Relaxed surfaces of Ag3PO4 (P-43n)

Miller indices refer to the conventional cell with roughly a = 6.0 Å. A slab's termination, or an adsorbate's site, needn't be the most stable one. Unless it was free, the lattice is the bulk crystal's, which may come from another functional.

A (110) slab (18 Ag, 24 O and 6 P atoms), relaxed in r2SCAN with the first 16 atoms held:
48
Lattice="6.0192 0 0 0 8.5124 0 0 0 26.307" pbc="T T F"
Ag 1.505 6.384 11.456
Ag 4.514 6.384 11.456
O 0.896 0 12.318
O 3.905 4.256 12.318
Ag 3.01 1.064 12.52
Ag 0 3.192 12.52
P 0 0 13.584
O 5.124 1.266 13.584
O 2.114 2.99 13.584
P 3.01 4.256 13.584
O 2.114 5.523 13.584
O 5.124 7.246 13.584
Ag 0 5.32 14.648
Ag 3.01 7.448 14.648
O 0.896 0 14.851
O 3.905 4.256 14.851
Ag 0.6 1.816 7.611
Ag 3.61 2.441 7.611
O 3.9 0.045 8.029
O 0.891 4.211 8.029
Ag 2.872 5.075 8.469
Ag 5.882 7.693 8.469
O 4.954 5.476 9.079
O 1.944 7.293 9.079
P 5.947 4.293 9.242
P 2.938 8.476 9.242
O 2.127 1.299 9.327
O 5.136 2.957 9.327
Ag 5.859 1.137 10.595
Ag 2.849 3.119 10.595
O 0.733 4.442 10.555
O 3.742 8.327 10.555
Ag 1.248 1.969 15.834
Ag 4.257 2.287 15.834
O 3.858 0.211 16.398
O 0.848 4.045 16.398
Ag 3.128 5.497 16.764
Ag 0.119 7.272 16.764
P 3.212 0.027 17.822
P 0.202 4.229 17.822
O 5.318 5.472 17.779
O 2.308 7.296 17.779
O 2.279 1.259 18.112
O 5.289 2.997 18.112
Ag 0.2 0.861 18.553
Ag 3.21 3.396 18.553
O 1.313 4.306 18.858
O 4.322 8.463 18.858

A (221) slab (36 Ag, 48 O and 12 P atoms), relaxed in r2SCAN with the first 40 atoms held:
96
Lattice="8.5124 0 0 4.2562 12.7686 0 0 0 27.931" pbc="T T F"
Ag 2.128 2.128 11.714
O 4.256 4.678 11.702
O 5.523 9.087 11.917
O 11.502 9.087 11.917
Ag 7.448 0.355 12.216
Ag 5.32 6.739 12.216
P 4.256 9.931 12.216
O 4.256 1.266 12.324
Ag 2.128 4.966 12.718
O 8.512 7.516 12.705
O 7.246 11.924 12.921
O 9.779 11.924 12.921
P 4.256 0 13.219
Ag 5.32 3.192 13.219
Ag 7.448 9.576 13.219
O 8.512 4.104 13.327
Ag 10.641 7.803 13.721
O 4.256 10.353 13.709
O 1.266 1.993 13.924
O 7.246 1.993 13.924
P 8.512 2.837 14.222
Ag 7.448 6.03 14.222
Ag 5.32 12.414 14.222
O 4.256 6.941 14.33
O 4.256 0.422 14.712
Ag 10.641 10.641 14.724
O 2.99 4.831 14.927
O 5.523 4.831 14.927
Ag 3.192 2.483 15.226
P 4.256 5.675 15.226
Ag 5.32 8.867 15.226
O 8.512 9.779 15.333
Ag 6.384 0.709 15.727
O 8.512 3.26 15.715
O 7.246 7.668 15.93
O 9.779 7.668 15.93
Ag 9.576 5.32 16.229
P 8.512 8.512 16.229
Ag 7.448 11.705 16.229
O 4.256 12.616 16.336
Ag 5.617 0.968 7.268
O 8.025 12.549 7.327
O 9.867 10.923 8.034
O 7.385 10.254 8.091
Ag 5.503 11.477 8.125
O 1.002 0.847 8.309
P 8.435 11.389 8.301
O 8.383 3.082 8.451
Ag 3.191 1.638 8.599
O 7.085 0.923 8.842
Ag 6.864 5.321 8.887
P 8.431 1.667 9.04
O 4.297 5.689 9.38
Ag 11.407 11.163 9.509
Ag 9.451 4.551 9.58
O 3.09 3.468 9.809
O 8.326 11.938 9.767
O 5.607 3.578 9.874
Ag 6.582 9.391 9.969
P 4.305 4.374 10.179
Ag 5.429 1.189 10.382
Ag 3.281 7.401 10.408
O 8.779 8.454 10.351
O 8.693 1.691 10.578
O 7.189 6.542 10.793
Ag 6.29 12.193 10.766
O 9.718 6.201 10.917
P 8.536 7.193 11.187
Ag 9.403 10.326 11.348
O 4.235 11.185 11.273
Ag 7.347 3.783 11.386
O 4.203 6.111 16.732
O 11.623 10.358 16.788
Ag 6.543 3.273 16.963
O 5.583 10.597 17.045
Ag 3.354 8.178 17.085
Ag 1.268 1.835 17.257
O 4.408 2.628 17.264
P 4.238 11.358 17.269
Ag 6.137 5.961 17.657
O 8.487 8.981 17.703
O 5.504 0.417 17.914
O 2.999 0.623 17.899
Ag 9.514 10.962 17.991
O 8.127 5.549 18.089
Ag 6.168 8.727 18.14
P 4.303 1.359 18.231
Ag 2.935 3.975 18.346
O 8.329 3.086 18.539
O 3.983 11.724 18.714
Ag 7.647 1.045 19.088
P 8.489 4.503 19.212
O 9.941 4.738 19.611
O 4.361 1.875 19.669
Ag 5.887 3.269 20.054
O 7.481 4.601 20.359
